Relaxed structures from a DFT study of Ar on Rh's site at the 1/2⟨110⟩ 60° dislocation in Rh (Fm-3m)

They can include metastable forms and reference structures, such as a clean host or a free molecule. Learned potentials proposed many of the starting structures, and made any amorphous part.

The defect in the dipole's cell (ArRh629), relaxed in PBEsol with the first 417 atoms held:
630
Lattice="40.6923 0 -0.6684 1.2043 26.2167 0.6924 0 0 8.0214" pbc="T T T"
Rh 19.523 1.009 -0.283
Rh 39.639 9.877 -0.299
Rh 29.058 0.848 -0.168
Rh 24.29 0.858 -0.246
Rh 25.884 3.016 -0.175
Rh 21.156 3.115 -0.21
Rh 22.783 5.244 -0.15
Rh 38.204 7.618 -0.202
Rh 35.098 9.699 -0.171
Rh 36.579 11.949 -0.233
Rh 33.828 0.95 -0.06
Rh 30.61 3.037 -0.112
Rh 35.337 3.162 -0.056
Rh 27.461 5.187 -0.125
Rh 32.133 5.243 -0.098
Rh 36.815 5.379 -0.078
Rh 33.62 7.463 -0.122
Rh 38.6 1.124 0.007
Rh 40.088 3.338 0.003
Rh 2.021 7.829 0.24
Rh 33.509 24.956 0.602
Rh 0.868 5.543 0.703
Rh 35.343 20.712 0.672
Rh 36.815 22.917 0.705
Rh 38.303 25.131 0.701
Rh 2.701 1.299 0.774
Rh 40.088 20.876 0.786
Rh 41.566 23.092 0.764
Rh 7.524 1.367 0.937
Rh 4.237 3.482 0.891
Rh 40.325 14.306 0.942
Rh 38.699 18.637 0.91
Rh 17.13 1.117 1.041
Rh 12.33 1.321 1.006
Rh 9.119 3.534 1.036
Rh 40.47 7.722 1.049
Rh 38.845 12.043 1.031
Rh 37.264 16.377 1.008
Rh 26.672 0.838 1.121
Rh 21.91 0.917 1.071
Rh 23.523 3.05 1.142
Rh 18.78 3.206 1.115
Rh 13.991 3.427 1.091
Rh 5.761 5.64 1.101
Rh 37.373 9.78 1.11
Rh 35.793 14.118 1.095
Rh 31.446 0.884 1.229
Rh 28.246 3.013 1.191
Rh 25.124 5.201 1.198
Rh 29.797 5.202 1.227
Rh 20.435 5.313 1.179
Rh 34.471 5.305 1.249
Rh 15.682 5.508 1.171
Rh 10.679 5.668 1.161
Rh 31.317 7.41 1.23
Rh 35.918 7.533 1.186
Rh 13.092 7.872 1.235
Rh 32.817 9.634 1.207
Rh 34.31 11.87 1.167
Rh 36.211 1.033 1.312
Rh 32.972 3.09 1.255
Rh 37.709 3.246 1.306
Rh 39.172 5.462 1.281
Rh 8.712 7.89 1.279
Rh 14.644 9.988 1.295
Rh 10.167 10.113 1.344
Rh 4.257 7.856 1.431
Rh 5.706 10.07 1.444
Rh 7.198 12.293 1.428
Rh 11.697 12.292 1.371
Rh 8.709 14.504 1.432
Rh 2.382 25.305 1.436
Rh 2.685 12.212 1.54
Rh 4.172 14.444 1.496
Rh 1.112 16.556 1.548
Rh 5.676 16.668 1.478
Rh 10.244 16.691 1.451
Rh 2.59 18.792 1.498
Rh 7.199 18.879 1.478
Rh 11.812 18.861 1.483
Rh 4.077 21.012 1.474
Rh 13.427 21.012 1.526
Rh 8.749 21.069 1.501
Rh 5.6 23.218 1.488
Rh 7.151 25.407 1.544
Rh 1.209 9.975 1.613
Rh 15.054 23.141 1.586
Rh 10.326 23.24 1.551
Rh 11.919 25.398 1.622
Rh 16.687 25.248 1.658
Rh 31.1 24.913 1.846
Rh 34.413 22.821 1.972
Rh 35.906 25.035 1.999
Rh 0.304 1.219 2.051
Rh 1.797 3.434 2.077
Rh 37.731 20.793 2.1
Rh 39.194 23.009 2.075
Rh 40.692 25.222 2.07
Rh 5.11 1.342 2.204
Rh 40.986 18.722 2.196
Rh 9.931 1.367 2.315
Rh 6.673 3.512 2.323
Rh 3.327 5.594 2.303
Rh 41.111 12.137 2.288
Rh 39.531 16.474 2.272
Rh 36.434 18.532 2.334
Rh 24.29 0.858 2.428
Rh 19.523 1.009 2.391
Rh 14.732 1.227 2.363
Rh 16.392 3.313 2.441
Rh 11.568 3.517 2.406
Rh 39.639 9.877 2.374
Rh 36.579 11.949 2.441
Rh 38.059 14.212 2.351
Rh 35.003 16.28 2.438
Rh 29.058 0.848 2.506
Rh 25.884 3.016 2.499
Rh 21.156 3.115 2.464
Rh 22.783 5.244 2.524
Rh 27.461 5.187 2.549
Rh 18.073 5.403 2.511
Rh 13.223 5.612 2.504
Rh 8.193 5.663 2.482
Rh 38.204 7.618 2.472
Rh 35.098 9.699 2.502
Rh 33.828 0.95 2.613
Rh 30.61 3.037 2.562
Rh 35.337 3.162 2.617
Rh 32.133 5.243 2.576
Rh 36.815 5.379 2.596
Rh 33.62 7.463 2.552
Rh 15.296 7.746 2.563
Rh 10.905 7.923 2.589
Rh 38.6 1.124 2.681
Rh 40.088 3.338 2.677
Rh 6.492 7.859 2.666
Rh 7.936 10.096 2.723
Rh 12.404 10.082 2.652
Rh 9.446 12.31 2.731
Rh 4.946 12.263 2.812
Rh 6.442 14.485 2.795
Rh 10.978 14.492 2.751
Rh 3.393 16.621 2.843
Rh 7.96 16.694 2.798
Rh 12.528 16.655 2.783
Rh 4.893 18.845 2.82
Rh 9.506 18.885 2.816
Rh 1.739 20.95 2.801
Rh 6.413 21.054 2.822
Rh 3.238 23.165 2.794
Rh 4.764 25.371 2.82
Rh 2.021 7.829 2.913
Rh 3.464 10.04 2.855
Rh 1.901 14.385 2.884
Rh 11.086 21.055 2.852
Rh 7.963 23.243 2.859
Rh 12.687 23.206 2.908
Rh 9.538 25.418 2.928
Rh 14.3 25.339 2.979
Rh 35.343 20.712 3.346
Rh 33.509 24.956 3.276
Rh 2.701 1.299 3.447
Rh 0.868 5.543 3.376
Rh 36.815 22.917 3.379
Rh 41.566 23.092 3.438
Rh 38.303 25.131 3.375
Rh 40.088 20.876 3.459
Rh 7.524 1.367 3.611
Rh 4.237 3.482 3.565
Rh 40.325 14.306 3.616
Rh 38.699 18.637 3.584
Rh 21.91 0.917 3.744
Rh 17.13 1.117 3.714
Rh 12.33 1.321 3.679
Rh 9.119 3.534 3.71
Rh 40.47 7.722 3.722
Rh 38.845 12.043 3.705
Rh 37.264 16.377 3.682
Rh 26.672 0.838 3.795
Rh 23.523 3.05 3.816
Rh 18.78 3.206 3.788
Rh 13.991 3.427 3.765
Rh 15.682 5.508 3.845
Rh 5.761 5.64 3.775
Rh 10.679 5.668 3.835
Rh 37.373 9.78 3.784
Rh 34.31 11.87 3.84
Rh 35.793 14.118 3.769
Rh 31.446 0.884 3.903
Rh 28.247 3.013 3.864
Rh 32.972 3.09 3.929
Rh 25.124 5.201 3.871
Rh 29.797 5.202 3.901
Rh 20.435 5.313 3.852
Rh 34.471 5.305 3.923
Rh 31.317 7.41 3.904
Rh 35.918 7.533 3.86
Rh 13.092 7.872 3.909
Rh 32.817 9.634 3.881
Rh 36.211 1.033 3.985
Rh 37.709 3.246 3.98
Rh 39.172 5.462 3.955
Rh 8.712 7.89 3.953
Rh 14.644 9.988 3.969
Rh 10.167 10.113 4.018
Rh 11.697 12.292 4.044
Rh 4.257 7.856 4.105
Rh 5.706 10.07 4.117
Rh 7.198 12.293 4.102
Rh 8.709 14.504 4.106
Rh 10.244 16.691 4.125
Rh 4.077 21.012 4.148
Rh 2.382 25.305 4.11
Rh 2.685 12.212 4.213
Rh 4.172 14.444 4.17
Rh 1.112 16.556 4.222
Rh 5.676 16.668 4.152
Rh 2.59 18.792 4.172
Rh 7.199 18.879 4.152
Rh 11.812 18.861 4.156
Rh 13.427 21.012 4.2
Rh 8.749 21.069 4.175
Rh 5.6 23.218 4.161
Rh 10.326 23.24 4.225
Rh 7.151 25.407 4.217
Rh 1.209 9.975 4.286
Rh 15.054 23.141 4.26
Rh 16.687 25.248 4.332
Rh 11.919 25.398 4.295
Rh 31.1 24.913 4.519
Rh 34.413 22.821 4.646
Rh 0.304 1.219 4.725
Rh 39.194 23.009 4.749
Rh 35.906 25.035 4.672
Rh 40.692 25.222 4.744
Rh 1.797 3.434 4.751
Rh 37.731 20.793 4.774
Rh 5.11 1.342 4.877
Rh 39.531 16.474 4.946
Rh 40.986 18.722 4.87
Rh 14.732 1.227 5.036
Rh 9.931 1.367 4.989
Rh 6.672 3.512 4.996
Rh 3.327 5.594 4.977
Rh 39.639 9.877 5.048
Rh 41.111 12.137 4.962
Rh 38.059 14.212 5.025
Rh 36.434 18.532 5.008
Rh 24.29 0.858 5.102
Rh 19.523 1.009 5.065
Rh 21.156 3.115 5.138
Rh 16.392 3.313 5.115
Rh 11.568 3.517 5.079
Rh 38.204 7.618 5.146
Rh 36.579 11.949 5.114
Rh 35.003 16.28 5.112
Rh 29.058 0.848 5.18
Rh 25.884 3.016 5.173
Rh 30.61 3.037 5.236
Rh 22.783 5.244 5.198
Rh 27.461 5.187 5.223
Rh 32.133 5.243 5.25
Rh 18.073 5.403 5.184
Rh 13.223 5.612 5.177
Rh 8.193 5.663 5.156
Rh 33.62 7.463 5.226
Rh 15.296 7.746 5.237
Rh 35.098 9.699 5.176
Rh 33.828 0.95 5.287
Rh 35.337 3.162 5.291
Rh 40.088 3.338 5.35
Rh 36.815 5.379 5.27
Rh 6.492 7.859 5.34
Rh 10.905 7.923 5.263
Rh 12.404 10.082 5.325
Rh 38.6 1.124 5.354
Rh 7.936 10.096 5.397
Rh 9.446 12.31 5.404
Rh 10.978 14.492 5.425
Rh 3.464 10.04 5.529
Rh 4.946 12.263 5.486
Rh 6.442 14.485 5.469
Rh 3.393 16.621 5.517
Rh 7.96 16.694 5.472
Rh 12.528 16.655 5.456
Rh 4.893 18.845 5.494
Rh 9.506 18.885 5.49
Rh 1.739 20.95 5.475
Rh 6.413 21.054 5.496
Rh 11.086 21.055 5.526
Rh 3.238 23.165 5.468
Rh 7.963 23.243 5.533
Rh 4.764 25.371 5.494
Rh 2.021 7.829 5.587
Rh 1.901 14.385 5.557
Rh 12.687 23.206 5.582
Rh 9.538 25.418 5.602
Rh 14.3 25.339 5.653
Rh 33.509 24.956 5.95
Rh 0.868 5.543 6.05
Rh 35.343 20.712 6.02
Rh 38.303 25.131 6.049
Rh 2.701 1.299 6.121
Rh 40.088 20.876 6.133
Rh 36.815 22.917 6.052
Rh 41.566 23.092 6.112
Rh 4.237 3.482 6.239
Rh 7.524 1.367 6.284
Rh 40.325 14.306 6.29
Rh 38.699 18.637 6.258
Rh 21.91 0.917 6.418
Rh 17.13 1.117 6.388
Rh 12.33 1.321 6.353
Rh 13.991 3.427 6.438
Rh 9.119 3.534 6.383
Rh 5.761 5.64 6.449
Rh 40.47 7.722 6.396
Rh 38.845 12.043 6.378
Rh 35.793 14.118 6.442
Rh 37.264 16.377 6.356
Rh 26.672 0.838 6.469
Rh 23.523 3.05 6.489
Rh 28.247 3.013 6.538
Rh 18.78 3.206 6.462
Rh 25.124 5.201 6.545
Rh 20.435 5.313 6.526
Rh 15.682 5.508 6.518
Rh 10.679 5.668 6.509
Rh 35.918 7.533 6.533
Rh 37.373 9.78 6.457
Rh 34.31 11.87 6.514
Rh 31.446 0.884 6.576
Rh 32.972 3.09 6.603
Rh 29.797 5.202 6.575
Rh 34.471 5.305 6.596
Rh 39.172 5.462 6.629
Rh 31.317 7.41 6.577
Rh 8.712 7.89 6.627
Rh 13.092 7.872 6.583
Rh 32.817 9.634 6.554
Rh 14.644 9.988 6.643
Rh 36.211 1.033 6.659
Rh 37.709 3.246 6.654
Rh 10.167 10.113 6.691
Rh 11.697 12.292 6.718
Rh 4.257 7.856 6.778
Rh 5.706 10.071 6.791
Rh 7.198 12.293 6.775
Rh 4.172 14.444 6.843
Rh 8.709 14.504 6.78
Rh 5.676 16.668 6.826
Rh 10.244 16.691 6.799
Rh 2.59 18.792 6.846
Rh 7.199 18.879 6.826
Rh 11.812 18.861 6.83
Rh 4.077 21.012 6.821
Rh 8.749 21.069 6.848
Rh 5.6 23.218 6.835
Rh 2.382 25.305 6.784
Rh 2.685 12.212 6.887
Rh 1.112 16.556 6.895
Rh 13.427 21.012 6.874
Rh 15.054 23.141 6.934
Rh 10.326 23.24 6.898
Rh 7.151 25.407 6.891
Rh 1.209 9.975 6.96
Rh 16.687 25.248 7.006
Rh 11.919 25.398 6.969
Rh 31.1 24.913 7.193
Rh 34.413 22.821 7.319
Rh 35.906 25.035 7.346
Rh 0.304 1.219 7.398
Rh 1.797 3.434 7.424
Rh 37.731 20.793 7.447
Rh 39.194 23.009 7.422
Rh 40.692 25.222 7.417
Rh 40.986 18.722 7.544
Rh 5.11 1.342 7.551
Rh 41.111 12.137 7.635
Rh 39.531 16.474 7.62
Rh 14.732 1.227 7.71
Rh 9.931 1.367 7.662
Rh 6.672 3.512 7.67
Rh 3.327 5.594 7.651
Rh 38.059 14.212 7.698
Rh 36.434 18.532 7.681
Rh 16.392 3.313 7.788
Rh 11.568 3.517 7.753
Rh 8.193 5.663 7.829
Rh 35.003 16.28 7.785
Rh 18.073 5.403 7.858
Rh 13.223 5.612 7.851
Rh 15.296 7.746 7.911
Rh 10.905 7.924 7.936
Rh 6.492 7.859 8.014
Rh 12.404 10.082 7.999
Rh 7.936 10.096 8.07
Rh 9.446 12.31 8.078
Rh 6.442 14.485 8.143
Rh 10.978 14.492 8.1
Rh 7.96 16.694 8.146
Rh 12.528 16.655 8.131
Rh 1.739 20.95 8.149
Rh 3.238 23.165 8.142
Rh 3.464 10.04 8.202
Rh 4.946 12.263 8.16
Rh 1.901 14.385 8.232
Rh 3.393 16.621 8.191
Rh 4.893 18.845 8.168
Rh 9.506 18.885 8.164
Rh 6.413 21.054 8.171
Rh 11.086 21.055 8.2
Rh 7.963 23.243 8.207
Rh 4.764 25.371 8.168
Rh 12.687 23.206 8.256
Rh 14.3 25.339 8.327
Rh 9.538 25.418 8.276
Rh 33.528 14.042 -0.164
Rh 24.399 7.389 -0.108
Rh 29.013 7.375 -0.104
Rh 19.803 7.522 -0.115
Rh 25.97 9.552 -0.08
Rh 30.536 9.586 -0.104
Rh 21.404 9.654 -0.067
Rh 27.505 11.747 -0.064
Rh 32.04 11.81 -0.122
Rh 29.016 13.959 -0.059
Rh 22.963 11.789 -0.028
Rh 24.527 13.894 0.022
Rh 26.066 16.152 0.044
Rh 21.526 16.29 0.126
Rh 27.512 18.366 0.098
Rh 23.107 18.471 0.192
Rh 25.53 20.616 0.235
Rh 30.448 20.615 0.275
Rh 27.099 22.729 0.344
Rh 22.214 22.846 0.29
Rh 23.88 24.941 0.373
Rh 28.689 24.892 0.44
Rh 31.973 22.773 0.484
Rh 34.192 18.426 1.138
Rh 22.096 7.443 1.226
Rh 26.707 7.366 1.233
Rh 17.535 7.624 1.223
Rh 28.253 9.557 1.248
Rh 29.772 11.768 1.25
Rh 31.269 13.991 1.233
Rh 32.749 16.214 1.195
Rh 23.682 9.587 1.265
Rh 19.139 9.756 1.274
Rh 25.24 11.742 1.294
Rh 20.701 11.894 1.318
Rh 16.197 12.117 1.34
Rh 26.771 13.94 1.314
Rh 22.268 14.042 1.343
Rh 28.281 16.157 1.319
Rh 17.763 14.252 1.382
Rh 13.247 14.443 1.403
Rh 23.801 16.193 1.449
Rh 19.313 16.391 1.438
Rh 14.804 16.59 1.444
Rh 25.31 18.326 1.444
Rh 29.724 18.4 1.387
Rh 20.899 18.515 1.504
Rh 16.402 18.732 1.491
Rh 18.137 20.855 1.542
Rh 28.014 20.593 1.57
Rh 22.984 20.684 1.564
Rh 24.648 22.75 1.649
Rh 19.816 22.947 1.612
Rh 32.883 20.659 1.745
Rh 29.537 22.743 1.728
Rh 26.281 24.892 1.737
Rh 21.474 25.037 1.689
Rh 33.526 14.042 2.51
Rh 24.401 7.389 2.566
Rh 29.012 7.376 2.57
Rh 19.805 7.523 2.56
Rh 25.967 9.565 2.593
Rh 30.536 9.586 2.57
Rh 21.405 9.664 2.605
Rh 16.886 9.868 2.619
Rh 27.511 11.745 2.61
Rh 22.964 11.808 2.642
Rh 32.04 11.81 2.552
Rh 29.021 13.954 2.615
Rh 30.495 16.183 2.605
Rh 31.955 18.396 2.62
Rh 18.447 12.002 2.665
Rh 13.949 12.223 2.691
Rh 24.521 13.955 2.667
Rh 20.014 14.135 2.707
Rh 15.509 14.361 2.73
Rh 26.056 16.139 2.699
Rh 21.56 16.276 2.763
Rh 17.08 16.497 2.778
Rh 23.117 18.415 2.829
Rh 27.5 18.369 2.775
Rh 18.665 18.639 2.834
Rh 14.114 18.808 2.824
Rh 25.515 20.585 2.895
Rh 30.449 20.615 2.948
Rh 20.527 20.756 2.885
Rh 15.775 20.944 2.873
Rh 17.429 23.051 2.937
Rh 27.09 22.721 3.017
Rh 22.223 22.838 2.964
Rh 23.878 24.942 3.046
Rh 19.079 25.14 3.01
Rh 28.685 24.889 3.114
Rh 31.973 22.773 3.158
Rh 34.191 18.426 3.811
Rh 22.096 7.444 3.899
Rh 26.706 7.366 3.905
Rh 17.535 7.624 3.897
Rh 23.682 9.588 3.937
Rh 28.253 9.558 3.922
Rh 19.138 9.756 3.947
Rh 29.771 11.768 3.926
Rh 31.268 13.991 3.909
Rh 32.748 16.214 3.867
Rh 25.242 11.737 3.956
Rh 20.7 11.892 3.99
Rh 16.197 12.117 4.014
Rh 26.776 13.934 3.978
Rh 22.267 14.039 4.041
Rh 23.817 16.169 4.023
Rh 28.286 16.155 3.993
Rh 17.762 14.251 4.057
Rh 13.247 14.443 4.077
Rh 19.317 16.39 4.111
Rh 14.803 16.589 4.117
Rh 29.722 18.399 4.059
Rh 25.307 18.324 4.161
Rh 20.906 18.514 4.164
Rh 16.401 18.732 4.167
Rh 28.014 20.592 4.246
Rh 22.972 20.675 4.233
Rh 18.135 20.855 4.217
Rh 24.641 22.749 4.321
Rh 19.816 22.947 4.287
Rh 32.884 20.661 4.419
Rh 29.538 22.743 4.401
Rh 26.279 24.891 4.41
Rh 21.475 25.037 4.363
Rh 24.399 7.389 5.239
Rh 29.013 7.375 5.244
Rh 19.803 7.521 5.234
Rh 30.536 9.586 5.243
Rh 32.04 11.81 5.226
Rh 33.527 14.042 5.184
Rh 25.969 9.552 5.268
Rh 21.404 9.655 5.277
Rh 16.886 9.866 5.293
Rh 27.506 11.746 5.288
Rh 22.965 11.789 5.311
Rh 18.443 12.001 5.338
Rh 24.535 13.885 5.3
Rh 29.016 13.959 5.294
Rh 26.082 16.132 5.339
Rh 30.511 16.184 5.279
Rh 31.957 18.399 5.292
Rh 13.948 12.222 5.364
Rh 20.008 14.133 5.381
Rh 15.508 14.359 5.404
Rh 21.535 16.273 5.407
Rh 27.507 18.359 5.449
Rh 17.066 16.499 5.452
Rh 23.124 18.457 5.482
Rh 18.673 18.636 5.507
Rh 14.112 18.808 5.498
Rh 15.773 20.944 5.547
Rh 25.539 20.621 5.556
Rh 30.451 20.615 5.622
Rh 20.526 20.751 5.561
Rh 22.211 22.845 5.639
Rh 17.429 23.051 5.611
Rh 27.102 22.73 5.692
Rh 23.879 24.941 5.719
Rh 19.078 25.141 5.685
Rh 31.974 22.774 5.832
Rh 28.688 24.892 5.787
Rh 32.748 16.215 6.543
Rh 34.191 18.426 6.485
Rh 22.095 7.442 6.573
Rh 26.706 7.368 6.58
Rh 17.533 7.621 6.57
Rh 23.683 9.588 6.612
Rh 28.253 9.558 6.596
Rh 19.141 9.76 6.622
Rh 25.236 11.742 6.639
Rh 29.771 11.769 6.599
Rh 31.267 13.991 6.583
Rh 20.695 11.877 6.663
Rh 16.196 12.116 6.688
Rh 22.239 13.958 6.697
Rh 26.752 13.956 6.663
Rh 17.761 14.253 6.73
Rh 28.28 16.162 6.672
Rh 29.725 18.398 6.732
Rh 13.246 14.443 6.75
Ar 23.792 16.144 6.751
Rh 19.32 16.386 6.782
Rh 14.804 16.589 6.791
Rh 25.312 18.428 6.826
Rh 20.926 18.495 6.837
Rh 16.403 18.733 6.84
Rh 28.019 20.595 6.917
Rh 22.997 20.675 6.903
Rh 18.136 20.855 6.89
Rh 24.646 22.758 6.995
Rh 19.816 22.944 6.96
Rh 21.475 25.035 7.037
Rh 32.883 20.661 7.092
Rh 29.54 22.745 7.075
Rh 26.283 24.893 7.084
Rh 16.886 9.867 7.966
Rh 18.444 12.002 8.014
Rh 13.948 12.223 8.038
Rh 30.512 16.184 7.951
Rh 31.957 18.4 7.969
Rh 20.011 14.138 8.053
Rh 15.509 14.359 8.078
Rh 17.066 16.499 8.124
Rh 18.673 18.636 8.176
Rh 14.113 18.808 8.172
Rh 20.529 20.751 8.232
Rh 15.774 20.944 8.221
Rh 17.429 23.051 8.285
Rh 19.078 25.141 8.358
